Relaxed structures from a DFT study of Ruddlesden-Popper Ca3Hf2O7; (001) film at +2% biaxial strain

They can include metastable forms, forms that only their symmetry keeps from distorting, and reference structures, such as a clean host or a free molecule. Many lattices were held, and may come from another functional. Learned potentials proposed many of the starting structures, and made any amorphous part.

A crystal, started in the Ruddlesden–Popper n = 2 structure (Ca3Hf2O7), relaxed in PBEsol while clamped as a (001) film:
{"group": "Cmc2_1", "cell": {"a": 19.406, "b": 5.773, "c": 5.773}, "sites": [["Ca", "4a", 0, 0.2409, 0.4547], ["Ca", "8b", 0.1918, 0.2326, 0.5505], ["Hf", "8b", 0.1021, 0.2525, 0.0022], ["O", "4a", 0, 0.3562, 0.0364], ["O", "8b", 0.0802, 0.0464, 0.7003], ["O", "8b", 0.1224, 0.4526, 0.2955], ["O", "8b", 0.2021, 0.151, 0.9538]]}

A crystal, started in the Ruddlesden–Popper n = 2 structure (Ca3Hf2O7), relaxed in r2SCAN+rVV10 while clamped as a (001) film:
{"group": "Cmc2_1", "cell": {"a": 19.44, "b": 5.774, "c": 5.774}, "sites": [["Ca", "4a", 0, 0.2408, 0.4545], ["Ca", "8b", 0.1916, 0.2338, 0.55], ["Hf", "8b", 0.1019, 0.2523, 0.0017], ["O", "4a", 0, 0.3552, 0.0353], ["O", "8b", 0.0802, 0.0456, 0.7015], ["O", "8b", 0.1221, 0.4533, 0.2947], ["O", "8b", 0.2019, 0.1519, 0.9551]]}

A crystal, started in the Ruddlesden–Popper n = 2 structure (Ca3Hf2O7), relaxed in LDA while clamped as a (001) film:
{"group": "Cmc2_1", "cell": {"a": 19.181, "b": 5.72, "c": 5.72}, "sites": [["Ca", "4a", 0, 0.2399, 0.4526], ["Ca", "8b", 0.1919, 0.234, 0.5521], ["Hf", "8b", 0.1022, 0.2523, 0.0021], ["O", "4a", 0, 0.3598, 0.0387], ["O", "8b", 0.0796, 0.047, 0.7], ["O", "8b", 0.1233, 0.4524, 0.2961], ["O", "8b", 0.2024, 0.1477, 0.9521]]}
